Relaxed structures from a DFT study of Al substituting for Sc at the Σ3 (112)[1-10] symmetric tilt grain boundary in L12 Al3Sc

They can include metastable forms and reference structures, such as a clean host or a free molecule. Learned potentials proposed many of the starting structures, and made any amorphous part.

A periodic cell (Al181Sc59), relaxed in r2SCAN with the first 40 atoms held:
240
Lattice="11.5587 7.0782 0 -11.5587 7.0782 0 0 0 25.6101" pbc="T T T"
Sc 0 2.244 0.125
Sc 0 9.322 0.125
Al -7.167 4.613 0.354
Al -4.392 4.613 0.354
Al 4.392 4.613 0.354
Al 7.167 4.613 0.354
Al -1.486 4.699 0.416
Al 1.485 4.699 0.416
Al -1.486 11.777 0.416
Al 1.485 11.777 0.416
Sc -2.957 2.21 0.86
Sc 2.957 2.21 0.86
Al -5.78 9.195 0.866
Al 5.779 9.195 0.866
Sc -2.957 9.288 0.86
Sc 2.957 9.288 0.86
Al -10.169 7.025 1.826
Al -1.39 7.025 1.826
Al 1.39 7.025 1.826
Al 10.169 7.025 1.826
Al -7.186 6.944 1.862
Al -4.374 6.944 1.862
Al 4.373 6.943 1.862
Al 7.185 6.943 1.862
Al -5.78 4.835 23.697
Sc -2.883 4.805 23.654
Sc 2.883 4.805 23.654
Al 5.779 4.835 23.697
Sc -2.883 11.883 23.654
Sc 2.883 11.883 23.654
Al 0 4.733 23.753
Al 0 11.811 23.753
Al -9.997 7.127 24.718
Al -1.562 7.127 24.718
Al 1.562 7.127 24.718
Al 9.997 7.127 24.718
Al -7.208 7.172 24.718
Al -4.351 7.172 24.718
Al 4.351 7.172 24.718
Al 7.208 7.172 24.718
Al -2.9 4.561 2.747
Al 2.902 4.56 2.746
Al -2.9 11.636 2.745
Al 2.903 11.636 2.745
Sc -5.778 4.553 2.777
Sc 0.001 4.604 2.777
Sc 5.779 4.553 2.777
Sc 0.001 11.68 2.776
Al -1.424 2.207 3.412
Al 1.425 2.208 3.413
Al -1.424 9.284 3.418
Al 1.425 9.286 3.419
Al -7.222 9.266 3.474
Al -4.335 9.266 3.475
Al 4.337 9.265 3.474
Al 7.223 9.267 3.475
Al 0.001 14.04 4.348
Sc -8.67 6.944 4.354
Al -5.776 6.942 4.359
Sc -2.882 6.947 4.364
Sc 2.884 6.946 4.362
Al 5.777 6.943 4.358
Sc 8.673 6.945 4.354
Al 0.001 6.961 4.355
Al -7.221 4.588 5.231
Al -4.329 4.589 5.233
Al -1.442 4.6 5.229
Al 1.446 4.598 5.227
Al 4.333 4.589 5.233
Al 7.225 4.589 5.229
Al -1.444 11.672 5.221
Al 1.449 11.671 5.22
Al -2.883 2.228 5.982
Sc 0.001 2.229 5.97
Al 2.887 2.228 5.983
Sc -5.777 9.291 5.998
Al -2.88 9.304 5.991
Sc 0.001 9.303 5.987
Al 2.884 9.305 5.992
Sc 5.78 9.291 5.999
Al -10.112 6.931 6.858
Al -7.221 6.92 6.863
Al -4.32 6.923 6.872
Al -1.441 6.929 6.882
Al 1.445 6.928 6.882
Al 4.322 6.923 6.872
Al 7.224 6.921 6.862
Al 10.117 6.932 6.858
Al 0.002 11.656 7.745
Al -5.774 4.561 7.758
Sc -2.886 4.573 7.788
Al 0.003 4.576 7.761
Sc 2.892 4.572 7.787
Al 5.778 4.561 7.756
Sc -2.892 11.651 7.769
Sc 2.896 11.65 7.77
Al -1.438 2.188 8.451
Al 1.443 2.188 8.451
Al -7.222 9.259 8.458
Al -4.324 9.263 8.474
Al -1.434 9.283 8.486
Al 1.438 9.284 8.487
Al 4.328 9.263 8.473
Al 7.224 9.26 8.46
Al -8.644 6.909 9.375
Sc -5.755 6.918 9.357
Al -2.878 6.907 9.42
Sc 0.001 6.943 9.4
Al 2.882 6.906 9.422
Sc 5.757 6.917 9.357
Al 8.647 6.909 9.378
Sc 0.002 14.001 9.378
Al -1.5 11.749 10.39
Al 1.506 11.748 10.39
Al -7.189 4.642 10.508
Al -4.325 4.638 10.528
Al -1.438 4.643 10.524
Al 1.443 4.643 10.526
Al 4.331 4.637 10.528
Al 7.194 4.642 10.511
Sc -2.889 2.224 10.81
Sc 2.893 2.223 10.81
Sc -2.882 9.329 10.85
Al 0.002 2.248 10.865
Al -5.779 9.303 10.885
Sc 2.886 9.329 10.851
Al 5.782 9.304 10.884
Al 0.002 9.386 10.953
Al -10.002 7.025 11.894
Al -7.196 6.987 11.916
Al -4.295 6.976 11.937
Al 4.296 6.978 11.937
Al 7.198 6.986 11.914
Al 10.004 7.024 11.893
Al -1.477 6.981 11.954
Al 1.478 6.981 11.954
Sc 0.003 11.929 12.935
Al -1.41 2.513 13.125
Al 1.415 2.513 13.127
Al -7.191 9.602 13.13
Al -4.398 9.554 13.15
Al 7.194 9.601 13.131
Al -1.479 9.467 13.218
Al 1.481 9.467 13.22
Al 4.4 9.553 13.15
Al -5.747 4.994 13.645
Al 0.001 4.993 13.647
Al 5.748 4.994 13.641
Sc -2.884 4.905 13.695
Sc 2.883 4.904 13.695
Sc -2.966 11.968 13.657
Sc 2.968 11.967 13.658
Al -10.17 7.185 14.602
Al 10.173 7.187 14.601
Al -4.364 7.241 14.676
Al -1.41 7.213 14.698
Al 1.412 7.213 14.7
Al 4.366 7.241 14.676
Al 7.181 7.25 14.65
Al -7.18 7.251 14.65
Al -2.882 2.535 15.512
Al 2.881 2.534 15.511
Sc 0 2.539 15.551
Sc -5.79 9.63 15.568
Al -2.908 9.626 15.555
Sc 0 9.581 15.593
Al 2.908 9.625 15.557
Sc 5.791 9.629 15.569
Al -1.417 11.983 16.194
Al 1.419 11.983 16.193
Al -7.216 4.912 16.272
Al -4.333 4.907 16.283
Al -1.442 4.89 16.296
Al 1.443 4.891 16.297
Al 4.333 4.906 16.284
Al 7.217 4.913 16.271
Al 0 0.139 17.134
Sc -8.678 7.226 17.143
Sc 8.678 7.227 17.142
Al -5.784 7.226 17.157
Sc -2.89 7.225 17.181
Al 0 7.211 17.185
Sc 2.891 7.224 17.183
Al 5.784 7.227 17.159
Al -1.442 2.488 18.02
Al 1.441 2.489 18.021
Al -7.234 9.577 18.024
Al -4.34 9.576 18.035
Al -1.447 9.568 18.038
Al 1.447 9.568 18.038
Al 4.34 9.575 18.033
Al 7.231 9.577 18.025
Al -2.886 4.85 18.807
Sc 0.001 4.849 18.808
Sc -5.78 4.867 18.804
Al 2.885 4.851 18.807
Sc 5.78 4.867 18.804
Al -2.882 11.932 18.783
Sc 0.001 11.931 18.773
Al 2.881 11.933 18.784
Al -10.12 7.213 19.665
Al -7.235 7.227 19.66
Al -4.333 7.228 19.671
Al -1.44 7.218 19.689
Al 1.44 7.217 19.69
Al 4.333 7.227 19.672
Al 7.235 7.227 19.659
Al 10.12 7.215 19.664
Sc -2.893 2.486 20.572
Al 0 2.476 20.552
Sc 2.892 2.486 20.573
Al -5.782 9.583 20.556
Sc -2.897 9.567 20.573
Al 0 9.561 20.56
Sc 2.895 9.567 20.575
Al 5.781 9.583 20.556
Al -1.434 4.849 21.291
Al -7.231 4.878 21.274
Al -4.332 4.875 21.279
Al 1.433 4.851 21.291
Al 4.333 4.874 21.281
Al 7.232 4.878 21.273
Al -1.433 11.931 21.28
Al 1.432 11.932 21.28
Sc -5.781 7.219 22.142
Sc 5.782 7.219 22.142
Sc 0 0.109 22.207
Al -8.657 7.212 22.191
Al -2.905 7.214 22.195
Sc 0 7.187 22.218
Al 2.904 7.213 22.195
Al 8.656 7.212 22.19
Al -1.495 2.387 23.183
Al 1.494 2.387 23.183
Al -1.496 9.467 23.184
Al 1.494 9.466 23.185
Al -7.2 9.498 23.295
Al -4.361 9.498 23.295
Al 4.359 9.498 23.299
Al 7.197 9.499 23.292

A periodic cell (Al181Sc59), relaxed in r2SCAN with the first 40 atoms held:
240
Lattice="11.5587 7.0782 0 -11.5587 7.0782 0 0 0 25.6101" pbc="T T T"
Sc 0 2.244 0.125
Sc 0 9.322 0.125
Al -7.167 4.613 0.354
Al -4.392 4.613 0.354
Al 4.392 4.613 0.354
Al 7.167 4.613 0.354
Al -1.486 4.699 0.416
Al 1.485 4.699 0.416
Al -1.486 11.777 0.416
Al 1.485 11.777 0.416
Sc -2.957 2.21 0.86
Sc 2.957 2.21 0.86
Al -5.78 9.195 0.866
Al 5.779 9.195 0.866
Sc -2.957 9.288 0.86
Sc 2.957 9.288 0.86
Al -10.169 7.025 1.826
Al -1.39 7.025 1.826
Al 1.39 7.025 1.826
Al 10.169 7.025 1.826
Al -7.186 6.944 1.862
Al -4.374 6.944 1.862
Al 4.373 6.943 1.862
Al 7.185 6.943 1.862
Al -5.78 4.835 23.697
Sc -2.883 4.805 23.654
Sc 2.883 4.805 23.654
Al 5.779 4.835 23.697
Sc -2.883 11.883 23.654
Sc 2.883 11.883 23.654
Al 0 4.733 23.753
Al 0 11.811 23.753
Al -9.997 7.127 24.718
Al -1.562 7.127 24.718
Al 1.562 7.127 24.718
Al 9.997 7.127 24.718
Al -7.208 7.172 24.718
Al -4.351 7.172 24.718
Al 4.351 7.172 24.718
Al 7.208 7.172 24.718
Al -2.9 4.579 2.745
Al 2.9 4.576 2.743
Al -2.9 11.655 2.738
Al 2.902 11.657 2.742
Sc -5.779 4.568 2.778
Sc 0 4.622 2.779
Sc 5.778 4.566 2.773
Sc 0.001 11.7 2.776
Al -1.422 2.227 3.403
Al 1.422 2.227 3.406
Al -1.423 9.303 3.403
Al 1.422 9.306 3.405
Al -7.224 9.284 3.468
Al -4.337 9.284 3.467
Al 4.334 9.285 3.467
Al 7.222 9.287 3.467
Al -0.001 6.991 4.35
Al 5.776 6.972 4.348
Sc 8.676 6.976 4.348
Al 0.002 14.071 4.346
Sc -8.673 6.975 4.356
Al -5.78 6.97 4.353
Sc -2.884 6.976 4.359
Sc 2.879 6.975 4.353
Al -7.224 4.624 5.228
Al -4.333 4.624 5.228
Al -1.445 4.633 5.224
Al 1.441 4.633 5.222
Al 4.327 4.621 5.218
Al 7.223 4.622 5.208
Al -1.44 11.711 5.206
Al 1.449 11.709 5.214
Al -2.882 2.27 5.979
Sc 0.001 2.271 5.973
Al 2.882 2.266 5.988
Sc -5.779 9.327 5.997
Al -2.883 9.339 5.981
Sc -0.004 9.347 5.973
Al 2.877 9.345 5.985
Sc 5.775 9.331 5.994
Al 4.317 6.972 6.846
Al 7.228 6.978 6.837
Al -10.115 6.982 6.862
Al -7.23 6.969 6.861
Al -4.329 6.968 6.862
Al -1.44 6.981 6.874
Al 1.433 6.982 6.869
Al 10.122 6.991 6.85
Al 5.773 4.616 7.712
Sc -2.89 11.708 7.701
Al 0.007 11.715 7.723
Al -5.781 4.61 7.753
Sc -2.894 4.63 7.765
Al -0.002 4.634 7.752
Sc 2.89 4.626 7.754
Sc 2.894 11.704 7.756
Al -1.433 2.262 8.472
Al 1.439 2.262 8.481
Al -7.226 9.32 8.479
Al -4.329 9.326 8.475
Al -1.435 9.345 8.48
Al 1.424 9.344 8.484
Al 4.319 9.318 8.468
Al 7.225 9.318 8.463
Sc -5.78 6.971 9.341
Sc 5.763 6.976 9.307
Al 8.652 6.975 9.344
Al -8.654 6.971 9.383
Al -2.906 6.983 9.399
Sc -0.007 7 9.414
Al 2.894 6.973 9.378
Sc 0.004 14.079 9.39
Al -1.449 11.776 10.236
Al 7.176 4.673 10.265
Al -1.503 4.716 10.387
Al 1.488 4.705 10.361
Al 1.489 11.784 10.367
Al -7.203 4.677 10.466
Al -4.359 4.683 10.479
Al 4.353 4.675 10.458
Sc -2.888 2.285 10.847
Sc 2.893 2.287 10.864
Al 0 2.367 10.943
Al -5.764 9.347 10.914
Sc -2.885 9.406 10.868
Sc 2.872 9.368 10.858
Al 5.771 9.357 10.885
Al -0.018 9.437 10.973
Al 7.174 7.011 11.843
Al -10.005 7.026 11.914
Al -7.205 6.991 11.92
Al -4.35 6.991 11.926
Al -1.566 7.045 11.929
Al 1.557 7.042 11.919
Al 4.354 6.984 11.907
Al 10.01 7.067 11.868
Al -2.998 11.895 12.692
Sc 0.006 4.831 12.93
Sc -0.1 11.916 12.917
Al -1.48 2.354 13.232
Al 1.486 2.367 13.233
Al -7.124 9.546 13.178
Al 1.465 9.471 13.24
Al 4.393 9.528 13.17
Al 7.171 9.484 13.175
Al -4.35 9.561 13.231
Al -1.533 9.501 13.291
Sc -2.96 4.849 13.658
Al -5.779 4.938 13.688
Sc 2.998 4.867 13.656
Sc 2.952 11.941 13.652
Al 5.914 4.925 13.762
Al -10.225 7.101 14.617
Al 1.394 7.12 14.628
Al 10.111 7.064 14.612
Al 4.444 7.184 14.648
Al -1.393 7.11 14.652
Al 7.26 7.144 14.667
Al -7.178 7.198 14.664
Al -4.359 7.191 14.687
Al -2.892 2.479 15.554
Sc 0.012 2.453 15.593
Al 2.914 2.501 15.553
Sc -5.778 9.549 15.629
Al -2.896 9.543 15.606
Sc 0.009 9.494 15.62
Al 2.905 9.571 15.552
Sc 5.783 9.575 15.594
Al -1.452 11.893 16.148
Al -1.415 4.836 16.214
Al 1.437 4.845 16.213
Al 1.4 11.911 16.199
Al 4.363 4.85 16.29
Al 7.274 4.839 16.256
Al -7.224 4.858 16.276
Al -4.333 4.852 16.279
Al -0.008 0.071 17.147
Sc -8.686 7.17 17.145
Sc 2.909 7.168 17.144
Al 0.011 7.144 17.168
Al -5.778 7.165 17.171
Sc -2.878 7.151 17.193
Al 5.806 7.171 17.16
Sc 8.687 7.174 17.183
Al -1.436 2.438 18.029
Al 1.451 2.441 18.033
Al -7.228 9.529 18.048
Al -1.435 9.507 18.046
Al 1.454 9.515 18.036
Al 4.336 9.528 18.035
Al 7.23 9.526 18.037
Al -4.332 9.517 18.057
Sc -5.776 4.824 18.808
Al -2.878 4.802 18.802
Sc 0.003 4.802 18.785
Al 2.886 4.813 18.793
Sc 5.784 4.824 18.818
Al -2.874 11.884 18.794
Sc 0.006 11.88 18.784
Al 2.883 11.891 18.791
Al -10.117 7.177 19.672
Al -7.236 7.188 19.669
Al -4.327 7.187 19.679
Al -1.431 7.175 19.687
Al 1.449 7.174 19.676
Al 4.331 7.192 19.665
Al 7.234 7.188 19.669
Al 10.128 7.174 19.677
Al 0.006 2.449 20.557
Sc -2.889 2.457 20.569
Sc 2.896 2.463 20.575
Sc -2.89 9.537 20.573
Al 0.005 9.527 20.56
Sc 2.895 9.541 20.572
Al -5.778 9.554 20.568
Al 5.781 9.556 20.561
Al -4.329 4.848 21.28
Al -1.428 4.823 21.289
Al 1.435 4.828 21.285
Al -7.229 4.851 21.279
Al 4.331 4.852 21.281
Al 7.233 4.851 21.28
Al -1.428 11.903 21.287
Al 1.434 11.906 21.285
Sc -5.78 7.2 22.147
Sc 5.782 7.202 22.143
Sc 0.001 0.092 22.213
Al -8.656 7.198 22.19
Al -2.901 7.198 22.192
Sc 0.004 7.169 22.216
Al 2.906 7.199 22.19
Al 8.658 7.198 22.191
Al -1.492 2.382 23.178
Al 1.494 2.381 23.18
Al -1.492 9.46 23.178
Al 1.494 9.459 23.179
Al -7.2 9.493 23.288
Al -4.359 9.493 23.286
Al 4.359 9.492 23.29
Al 7.199 9.494 23.287

A periodic cell (Al181Sc59), relaxed in r2SCAN with the first 40 atoms held:
240
Lattice="11.5587 7.0782 0 -11.5587 7.0782 0 0 0 25.6101" pbc="T T T"
Sc 0 2.244 0.125
Sc 0 9.322 0.125
Al -7.167 4.613 0.354
Al -4.392 4.613 0.354
Al 4.392 4.613 0.354
Al 7.167 4.613 0.354
Al -1.486 4.699 0.416
Al 1.485 4.699 0.416
Al -1.486 11.777 0.416
Al 1.485 11.777 0.416
Sc -2.957 2.21 0.86
Sc 2.957 2.21 0.86
Al -5.78 9.195 0.866
Al 5.779 9.195 0.866
Sc -2.957 9.288 0.86
Sc 2.957 9.288 0.86
Al -10.169 7.025 1.826
Al -1.39 7.025 1.826
Al 1.39 7.025 1.826
Al 10.169 7.025 1.826
Al -7.186 6.944 1.862
Al -4.374 6.944 1.862
Al 4.373 6.943 1.862
Al 7.185 6.943 1.862
Al -5.78 4.835 23.697
Sc -2.883 4.805 23.654
Sc 2.883 4.805 23.654
Al 5.779 4.835 23.697
Sc -2.883 11.883 23.654
Sc 2.883 11.883 23.654
Al 0 4.733 23.753
Al 0 11.811 23.753
Al -9.997 7.127 24.718
Al -1.562 7.127 24.718
Al 1.562 7.127 24.718
Al 9.997 7.127 24.718
Al -7.208 7.172 24.718
Al -4.351 7.172 24.718
Al 4.351 7.172 24.718
Al 7.208 7.172 24.718
Al -2.899 4.57 2.749
Al 2.902 4.561 2.747
Al 2.901 11.639 2.747
Sc -5.78 4.554 2.777
Sc 0.001 4.607 2.778
Sc 5.78 4.554 2.78
Al -2.9 11.64 2.751
Sc 0 11.688 2.783
Al -1.426 2.212 3.416
Al 1.423 2.212 3.416
Al -1.424 9.291 3.42
Al 1.424 9.292 3.416
Al -7.223 9.269 3.474
Al -4.334 9.273 3.48
Al 4.336 9.269 3.475
Al 7.226 9.271 3.476
Al 5.781 6.946 4.358
Sc -8.675 6.953 4.358
Al -5.78 6.95 4.356
Sc -2.883 6.964 4.382
Al 0.001 6.973 4.354
Sc 2.884 6.953 4.358
Sc 8.676 6.95 4.366
Al -0.001 14.046 4.357
Al -7.226 4.594 5.233
Al -4.33 4.599 5.23
Al -1.444 4.61 5.227
Al 1.447 4.604 5.225
Al 4.335 4.594 5.234
Al 7.228 4.591 5.237
Al -1.445 11.679 5.236
Al 1.444 11.682 5.23
Al -2.881 2.236 5.993
Sc -0.007 2.239 5.98
Al 2.877 2.236 5.992
Sc -5.781 9.297 6.008
Al -2.882 9.32 6.02
Sc 0 9.318 5.992
Al 2.886 9.316 5.992
Sc 5.787 9.296 6.001
Al -10.124 6.945 6.877
Al -7.24 6.931 6.858
Al -4.328 6.941 6.876
Al 1.446 6.946 6.868
Al 4.333 6.931 6.864
Al 7.237 6.928 6.873
Al 10.118 6.94 6.886
Al -1.44 6.959 6.891
Al -5.778 4.564 7.754
Sc -2.892 4.6 7.777
Al 0.001 4.593 7.751
Sc 2.905 4.585 7.782
Al 5.786 4.557 7.767
Sc -2.893 11.67 7.785
Al -0.009 11.657 7.778
Sc 2.884 11.661 7.785
Al -1.433 2.219 8.48
Al 1.425 2.22 8.475
Al -7.238 9.268 8.471
Al -4.327 9.269 8.517
Al -1.449 9.292 8.548
Al 1.436 9.294 8.485
Al 4.339 9.272 8.466
Al 7.236 9.273 8.473
Sc -5.809 6.907 9.319
Sc 5.789 6.915 9.345
Al -8.67 6.931 9.39
Sc 0.031 6.937 9.39
Al 2.919 6.932 9.386
Al 8.658 6.914 9.413
Al -2.902 6.978 9.416
Sc -0.008 14.02 9.422
Al -1.491 4.694 10.386
Al 1.495 4.675 10.381
Al 1.489 11.741 10.412
Al -7.195 4.645 10.503
Al 4.371 4.627 10.522
Al -4.36 4.652 10.481
Al -1.529 11.69 10.499
Al 7.201 4.601 10.579
Sc -2.879 2.262 10.845
Sc 2.866 2.253 10.845
Sc 2.907 9.328 10.842
Al -0.007 2.329 10.943
Al -5.79 9.257 10.88
Al -2.938 9.308 10.861
Al 5.792 9.302 10.884
Al -0.008 9.372 10.941
Al -10.016 7.029 11.918
Al -7.234 6.983 11.911
Al -4.368 6.985 11.899
Al 1.589 7.025 11.909
Al 4.373 6.976 11.921
Al 7.222 6.984 11.923
Al 10.01 7.025 11.932
Al -1.556 7.067 11.878
Sc 0.009 4.847 12.931
Sc 0.028 11.94 12.996
Al -1.512 9.514 13.131
Al -7.165 9.554 13.136
Al -4.383 9.577 13.095
Al -1.483 2.396 13.216
Al 1.483 2.393 13.217
Al 1.498 9.461 13.198
Al 4.404 9.553 13.151
Al 7.18 9.556 13.156
Sc -2.956 4.909 13.628
Al 5.788 4.974 13.635
Sc 2.965 4.871 13.665
Al -5.778 4.967 13.666
Sc 2.962 11.947 13.665
Sc -2.948 11.98 13.679
Al 1.377 7.142 14.618
Al -10.156 7.15 14.633
Al -4.367 7.246 14.634
Al -1.398 7.179 14.59
Al 10.176 7.159 14.64
Al -7.176 7.23 14.653
Al 4.374 7.228 14.661
Al 7.191 7.232 14.667
Al -2.896 2.531 15.544
Al 2.904 2.521 15.545
Al -2.899 9.599 15.509
Al 2.903 9.598 15.541
Sc 0.003 2.482 15.58
Sc -5.774 9.616 15.561
Sc -0.005 9.566 15.552
Sc 5.786 9.61 15.577
Al -1.421 4.888 16.191
Al 1.425 4.875 16.207
Al -1.419 11.954 16.215
Al 1.424 11.953 16.206
Al -7.218 4.891 16.27
Al -4.328 4.9 16.26
Al 4.338 4.892 16.27
Al 7.225 4.893 16.268
Sc -2.882 7.217 17.138
Al -0.003 7.198 17.144
Al 0.005 0.112 17.155
Sc -8.666 7.206 17.157
Al -5.772 7.214 17.152
Sc 2.879 7.205 17.152
Al 5.78 7.21 17.154
Sc 8.677 7.207 17.162
Al -1.444 2.476 18.022
Al 1.447 2.471 18.024
Al -7.223 9.56 18.026
Al -4.333 9.56 18.022
Al -1.442 9.553 18.012
Al 1.443 9.552 18.017
Al 4.333 9.558 18.026
Al 7.228 9.562 18.028
Al -2.88 4.842 18.78
Sc 0.001 4.837 18.772
Al 2.883 4.839 18.787
Sc -5.778 4.855 18.798
Sc 5.781 4.854 18.796
Al -2.88 11.913 18.786
Sc 0.003 11.914 18.778
Al 2.884 11.916 18.788
Al -10.117 7.202 19.672
Al -7.227 7.216 19.659
Al -4.325 7.216 19.656
Al -1.44 7.204 19.664
Al 1.437 7.204 19.666
Al 4.327 7.215 19.659
Al 7.232 7.215 19.662
Al 10.122 7.203 19.672
Al 0.001 9.547 20.547
Al -5.778 9.574 20.549
Sc -2.893 2.479 20.565
Al 0.001 2.472 20.551
Sc 2.894 2.479 20.567
Sc -2.892 9.556 20.565
Sc 2.893 9.557 20.565
Al 5.779 9.576 20.553
Al -1.433 4.845 21.278
Al 1.431 4.844 21.279
Al -7.227 4.868 21.275
Al -4.326 4.87 21.271
Al 4.33 4.867 21.274
Al 7.229 4.866 21.273
Al -1.431 11.92 21.282
Al 1.433 11.921 21.281
Sc -5.778 7.214 22.138
Sc 5.78 7.214 22.138
Sc 0.001 0.103 22.209
Al -8.654 7.208 22.189
Al -2.902 7.207 22.185
Sc 0 7.182 22.207
Al 2.903 7.208 22.188
Al 8.656 7.208 22.188
Al -1.494 2.386 23.178
Al 1.493 2.386 23.177
Al -1.494 9.464 23.177
Al 1.493 9.463 23.177
Al -7.2 9.496 23.287
Al -4.36 9.497 23.285
Al 4.359 9.496 23.287
Al 7.199 9.498 23.287
